Relaxed structures: Pnma Sr2Ge(001) on P3121 GeO2(10-10)

2 cells of Sr2Ge(001) on 3 of GeO2(10-10), with [010] along [1-210]; the film is strained by +4.5% and −4.1% in the plane and +0.5% along its normal. The learned potential PET-MAD placed the film on the substrate, for up to three pairs of terminations. DFT then relaxed up to 6 Å on each side of the interface, with the rest of the substrate held and the rest of the film rigid, and the same atoms of each slab alone.

The interface (65 Ge, 90 O and 40 Sr atoms), relaxed in r2SCAN+rVV10:
195
Lattice="4.9275 0 0 0 16.9522 0 0 0 57.6" pbc="T T F"
O 3.996 3.271 7.141
O 3.996 8.922 7.141
O 3.996 14.573 7.141
O 3.451 0.461 7.178
O 3.451 6.112 7.178
O 3.451 11.762 7.178
Ge 4.15 1.807 8.076
Ge 3.368 4.598 8.073
Ge 4.15 7.457 8.076
Ge 3.368 10.249 8.073
Ge 4.15 13.108 8.076
Ge 3.368 15.9 8.073
O 0.873 1.37 8.426
O 0.873 7.021 8.426
O 0.873 12.671 8.426
O 1.722 4.316 8.556
O 1.722 9.967 8.556
O 1.722 15.618 8.556
Ge 0.918 5.572 9.441
Ge 0.918 11.223 9.441
Ge 0.918 16.873 9.441
O 3.463 2.228 9.62
O 4.224 4.963 9.601
O 3.463 7.878 9.62
O 4.224 10.613 9.601
O 3.463 13.529 9.62
O 4.224 16.264 9.601
O 1.615 0.395 10.95
O 1.615 6.046 10.95
O 1.615 11.696 10.95
Ge 2.657 1.8 11.097
Ge 2.657 7.45 11.097
Ge 2.657 13.101 11.097
O 1.709 3.216 11.446
O 1.709 8.867 11.446
O 1.709 14.517 11.446
O 3.76 1.395 12.401
O 3.76 7.046 12.401
O 3.76 12.697 12.401
O 4.369 4.255 12.752
O 4.369 9.906 12.752
O 4.369 15.557 12.752
Ge 1.1 3.767 12.987
Ge 1.1 9.418 12.987
Ge 1.1 15.069 12.987
Ge 3.564 0 13.443
Ge 3.564 5.651 13.443
Ge 3.564 11.302 13.443
O 1.905 5.162 13.678
O 1.905 10.813 13.678
O 1.905 16.464 13.678
O 1.296 2.372 14.029
O 1.296 8.023 14.029
O 1.296 13.673 14.029
O 4.19 0.488 14.997
O 4.19 6.139 14.997
O 4.19 11.79 14.997
Ge 0.264 1.884 15.349
Ge 0.264 7.534 15.349
Ge 0.264 13.185 15.349
O 4.19 3.279 15.7
O 4.19 8.93 15.7
O 4.19 14.58 15.7
O 1.296 1.395 16.668
O 1.296 7.046 16.668
O 1.296 12.697 16.668
O 1.905 4.255 17.02
O 1.905 9.906 17.02
O 1.905 15.557 17.02
Ge 3.564 3.767 17.254
Ge 3.564 9.418 17.254
Ge 3.564 15.069 17.254
Ge 1.1 0 17.711
Ge 1.1 5.651 17.711
Ge 1.1 11.302 17.711
O 4.369 5.162 17.945
O 4.369 10.813 17.945
O 4.369 16.464 17.945
O 3.76 2.372 18.297
O 3.76 8.023 18.297
O 3.76 13.673 18.297
O 1.726 0.488 19.264
O 1.726 6.139 19.264
O 1.726 11.79 19.264
Ge 2.727 1.884 19.616
Ge 2.727 7.534 19.616
Ge 2.727 13.185 19.616
O 1.726 3.279 19.968
O 1.726 8.93 19.968
O 1.726 14.58 19.968
O 3.76 1.395 20.935
O 3.76 7.046 20.935
O 3.76 12.697 20.935
O 4.369 4.255 21.287
O 4.369 9.906 21.287
O 4.369 15.557 21.287
Ge 1.1 3.767 21.521
Ge 1.1 9.418 21.521
Ge 1.1 15.069 21.521
Ge 3.579 0.012 21.988
Ge 3.554 5.638 21.952
Ge 3.553 11.29 21.952
O 1.875 10.866 22.086
O 1.902 5.163 22.196
O 1.92 16.468 22.197
O 1.251 7.972 22.497
O 1.262 2.447 22.686
O 1.181 13.757 22.688
O 4.152 0.613 23.534
O 4.221 6.057 23.52
O 4.112 11.806 23.51
Ge 0.086 7.607 23.734
O 3.777 8.836 23.672
Ge 0.174 2.007 23.994
Ge 0.083 13.238 23.951
O 4.206 3.503 24.306
O 3.898 14.553 24.329
O 1.64 10.147 24.749
Ge 3.113 9.335 25.194
O 0.733 7.686 25.304
O 0.88 12.715 25.415
O 1.04 1.571 25.501
O 1.582 15.539 25.575
Ge 3.788 4.511 25.701
O 2.24 5.307 25.766
Ge 3.306 15.175 25.852
O 4.1 10.49 26.115
Ge 0.946 10.979 26.167
O 4.017 16.764 26.202
O 3.005 8.076 26.43
Ge 0.877 16.932 26.472
Ge 1.527 6.855 26.632
O 4.888 5.479 26.671
O 3.602 3.269 26.985
Sr 1.213 3.489 27.33
O 3.497 14.185 27.281
Sr 1.026 13.573 27.651
Sr 3.591 1.34 28.326
Sr 3.647 9.655 28.368
Sr 3.784 5.731 28.898
Ge 1.151 16.641 28.857
Ge 1.291 7.481 29.023
Sr 3.608 14.948 29.933
Ge 4.669 12.001 30.642
Ge 3.649 3.333 30.791
Sr 1.176 1.239 31.424
Sr 1.129 9.144 31.44
Sr 1.25 5.407 32.161
Sr 1.142 13.928 32.819
Ge 3.668 7.723 33.369
Ge 3.668 16.199 33.369
Sr 3.67 2.585 33.673
Sr 3.67 11.061 33.673
Sr 1.206 0.057 35.131
Sr 1.206 8.534 35.131
Ge 1.206 3.4 35.435
Ge 1.206 11.876 35.435
Sr 3.67 5.719 36.059
Sr 3.67 14.195 36.059
Sr 3.675 1.48 37.548
Sr 3.675 9.956 37.548
Ge 1.21 7.64 38.175
Ge 1.21 16.116 38.175
Sr 1.209 4.301 38.475
Sr 1.209 12.777 38.475
Sr 3.672 6.828 39.941
Sr 3.672 15.304 39.941
Ge 3.672 3.487 40.242
Ge 3.672 11.963 40.242
Sr 1.208 1.167 40.872
Sr 1.208 9.644 40.872
Sr 1.204 5.402 42.353
Sr 1.204 13.879 42.353
Ge 3.668 7.723 42.983
Ge 3.668 16.199 42.983
Sr 3.67 2.585 43.287
Sr 3.67 11.061 43.287
Sr 1.206 0.057 44.745
Sr 1.206 8.534 44.745
Ge 1.206 3.4 45.049
Ge 1.206 11.876 45.049
Sr 3.67 5.719 45.674
Sr 3.67 14.195 45.674
Sr 3.673 1.453 47.182
Sr 3.673 9.929 47.182
Ge 1.206 7.689 47.92
Ge 1.206 16.165 47.92
Sr 1.206 4.421 48.014
Sr 1.206 12.898 48.014
Ge 3.667 3.457 49.63
Ge 3.667 11.933 49.63
Sr 3.67 6.665 49.747
Sr 3.67 15.141 49.747
Sr 1.206 1.731 50.416
Sr 1.206 10.207 50.416

The strained slab of Pnma Sr2Ge(001) alone (20 Ge and 40 Sr atoms), relaxed in r2SCAN+rVV10:
60
Lattice="4.9275 0 0 0 16.9522 0 0 0 35.84" pbc="T T F"
Sr 3.668 0.819 6.723
Sr 3.668 9.294 6.722
Sr 1.204 4.344 7.402
Sr 1.204 12.82 7.402
Ge 1.205 7.563 7.509
Ge 1.205 16.04 7.509
Sr 3.669 6.591 9.114
Sr 3.669 15.068 9.114
Ge 3.668 3.319 9.209
Ge 3.668 11.796 9.209
Sr 1.206 1.075 9.943
Sr 1.206 9.552 9.942
Sr 1.207 5.295 11.467
Sr 1.207 13.772 11.467
Ge 3.67 7.602 12.082
Ge 3.67 16.078 12.082
Sr 3.671 2.463 12.386
Sr 3.671 10.939 12.386
Sr 1.207 8.412 13.844
Sr 1.207 16.888 13.844
Ge 1.207 3.279 14.148
Ge 1.207 11.755 14.148
Sr 3.671 5.598 14.772
Sr 3.671 14.074 14.772
Sr 3.676 1.359 16.261
Sr 3.676 9.835 16.261
Ge 1.211 7.518 16.888
Ge 1.211 15.994 16.888
Sr 1.21 4.179 17.189
Sr 1.21 12.656 17.189
Sr 3.673 6.706 18.654
Sr 3.673 15.182 18.654
Ge 3.673 3.366 18.955
Ge 3.673 11.842 18.955
Sr 1.209 1.046 19.585
Sr 1.209 9.522 19.585
Sr 1.205 5.281 21.066
Sr 1.205 13.757 21.066
Ge 3.67 7.602 21.697
Ge 3.67 16.078 21.697
Sr 3.671 2.463 22
Sr 3.671 10.939 22
Sr 1.207 8.412 23.458
Sr 1.207 16.888 23.458
Ge 1.207 3.279 23.762
Ge 1.207 11.755 23.762
Sr 3.671 5.598 24.387
Sr 3.671 14.074 24.387
Sr 3.674 1.332 25.895
Sr 3.674 9.808 25.895
Ge 1.207 7.568 26.633
Ge 1.207 16.044 26.633
Sr 1.207 4.3 26.727
Sr 1.207 12.776 26.727
Ge 3.668 3.336 28.343
Ge 3.668 11.812 28.343
Sr 3.671 6.543 28.46
Sr 3.671 15.02 28.46
Sr 1.207 1.61 29.129
Sr 1.207 10.086 29.129

The interface (65 Ge, 90 O and 40 Sr atoms), relaxed in r2SCAN+rVV10:
195
Lattice="4.9275 0 0 0 16.9522 0 0 0 60.48" pbc="T T F"
O 1.282 1.756 7.921
O 1.282 7.407 7.921
O 1.282 13.057 7.921
O 1.879 4.441 8.325
O 1.879 10.092 8.325
O 1.879 15.743 8.325
Ge 1.12 0.377 8.802
Ge 1.12 6.028 8.802
Ge 1.12 11.679 8.802
Ge 3.36 4.082 9.062
Ge 3.36 9.733 9.062
Ge 3.36 15.383 9.062
O 4.401 5.41 9.175
O 4.401 11.061 9.175
O 4.401 16.711 9.175
O 3.791 2.586 9.755
O 3.791 8.236 9.755
O 3.791 13.887 9.755
O 1.827 0.457 10.478
O 1.827 6.108 10.478
O 1.827 11.758 10.478
Ge 2.71 1.862 10.972
Ge 2.71 7.513 10.972
Ge 2.71 13.163 10.972
O 1.727 3.269 11.337
O 1.727 8.92 11.337
O 1.727 14.571 11.337
O 3.753 1.383 12.283
O 3.753 7.033 12.283
O 3.753 12.684 12.283
O 4.374 4.265 12.64
O 4.374 9.915 12.64
O 4.374 15.566 12.64
Ge 1.099 3.767 12.888
Ge 1.099 9.418 12.888
Ge 1.099 15.068 12.888
Ge 3.564 0 13.338
Ge 3.564 5.651 13.338
Ge 3.564 11.302 13.338
O 1.905 5.162 13.572
O 1.905 10.813 13.572
O 1.905 16.464 13.572
O 1.296 2.372 13.924
O 1.296 8.023 13.924
O 1.296 13.673 13.924
O 4.19 0.488 14.892
O 4.19 6.139 14.892
O 4.19 11.79 14.892
Ge 0.264 1.884 15.243
Ge 0.264 7.534 15.243
Ge 0.264 13.185 15.243
O 4.19 3.279 15.595
O 4.19 8.93 15.595
O 4.19 14.58 15.595
O 1.296 1.395 16.563
O 1.296 7.046 16.563
O 1.296 12.697 16.563
O 1.905 4.255 16.914
O 1.905 9.906 16.914
O 1.905 15.557 16.914
Ge 3.564 3.767 17.149
Ge 3.564 9.418 17.149
Ge 3.564 15.069 17.149
Ge 1.1 0 17.605
Ge 1.1 5.651 17.605
Ge 1.1 11.302 17.605
O 4.369 5.162 17.84
O 4.369 10.813 17.84
O 4.369 16.464 17.84
O 3.76 2.372 18.191
O 3.76 8.023 18.191
O 3.76 13.673 18.191
O 1.726 0.488 19.159
O 1.726 6.139 19.159
O 1.726 11.79 19.159
Ge 2.727 1.884 19.511
Ge 2.727 7.534 19.511
Ge 2.727 13.185 19.511
O 1.726 3.279 19.862
O 1.726 8.93 19.862
O 1.726 14.58 19.862
O 3.76 1.395 20.83
O 3.76 7.046 20.83
O 3.76 12.697 20.83
O 4.369 4.255 21.182
O 4.369 9.906 21.182
O 4.369 15.557 21.182
Ge 1.1 3.767 21.416
Ge 1.1 9.418 21.416
Ge 1.1 15.069 21.416
Ge 3.564 0 21.873
Ge 3.564 5.651 21.873
Ge 3.564 11.302 21.873
O 1.905 5.162 22.107
O 1.905 10.813 22.107
O 1.905 16.464 22.107
O 1.296 2.372 22.459
O 1.296 8.023 22.459
O 1.296 13.673 22.459
O 4.227 0.437 23.419
O 4.228 6.104 23.415
O 4.232 11.746 23.415
Ge 0.316 1.81 23.79
Ge 0.305 7.491 23.777
Ge 0.403 13.048 23.814
O 4.199 3.101 24.332
O 4.259 8.799 24.379
O 4.46 14.371 24.502
O 1.518 6.963 24.914
O 1.568 12.38 24.931
O 1.41 1.272 25.027
O 2.214 15.43 25.427
O 1.951 4.153 25.63
Ge 3.637 3.729 25.856
O 2.104 9.681 25.913
Ge 3.766 9.152 26.028
Ge 3.768 14.869 26.025
Ge 1.221 5.709 26.056
Ge 1.379 16.813 26.052
Ge 1.336 11.234 26.208
O 4.481 5.214 26.287
O 4.624 10.621 26.563
O 4.704 16.29 26.559
O 4.137 7.871 27.154
O 3.808 2.819 27.335
O 3.732 13.711 27.298
O 2.094 0.412 27.526
O 1.775 6.102 27.642
O 1.701 11.86 27.781
Ge 3.398 1.362 28.465
Ge 3.117 7.021 28.542
Ge 2.745 13.109 28.739
Sr 1.009 3.943 28.76
Sr 0.56 10.007 28.985
O 2.424 8.557 29.073
O 1.675 14.42 29.248
Sr 0.852 16.603 29.48
O 2.123 1.945 29.613
Ge 3.519 5.442 30.42
Ge 3.511 11.898 30.665
Sr 3.129 8.664 31.334
Sr 1.031 13.744 31.534
Sr 3.031 1.977 31.88
Sr 0.922 5.747 32.382
Ge 0.675 0.033 32.792
Ge 0.727 8.88 33.128
Sr 3.364 11.472 33.608
Sr 3.242 15.669 34.594
Sr 3.299 7.269 34.924
Ge 0.823 4.974 35.481
Ge 0.823 13.45 35.481
Sr 0.824 1.636 35.785
Sr 0.824 10.113 35.785
Sr 3.288 4.164 37.243
Sr 3.288 12.64 37.243
Ge 3.288 0.821 37.547
Ge 3.288 9.297 37.547
Sr 0.825 6.978 38.171
Sr 0.825 15.454 38.171
Sr 0.83 2.741 39.66
Sr 0.83 11.217 39.66
Ge 3.292 5.058 40.286
Ge 3.292 13.534 40.286
Sr 3.291 8.396 40.587
Sr 3.291 16.872 40.587
Sr 0.827 5.869 42.053
Sr 0.827 14.345 42.053
Ge 0.827 0.734 42.354
Ge 0.827 9.21 42.354
Sr 3.29 3.054 42.984
Sr 3.29 11.53 42.984
Sr 3.286 7.295 44.465
Sr 3.286 15.771 44.465
Ge 0.823 4.974 45.095
Ge 0.823 13.45 45.095
Sr 0.824 1.636 45.399
Sr 0.824 10.113 45.399
Sr 3.288 4.164 46.857
Sr 3.288 12.64 46.857
Ge 3.288 0.821 47.161
Ge 3.288 9.297 47.161
Sr 0.825 6.978 47.785
Sr 0.825 15.454 47.785
Sr 0.828 2.768 49.294
Sr 0.828 11.244 49.294
Ge 3.288 5.008 50.032
Ge 3.288 13.484 50.032
Sr 3.288 8.276 50.126
Sr 3.288 16.752 50.126
Ge 0.822 0.764 51.742
Ge 0.822 9.24 51.742
Sr 0.825 6.032 51.859
Sr 0.825 14.508 51.859
Sr 3.288 2.49 52.528
Sr 3.288 10.966 52.528
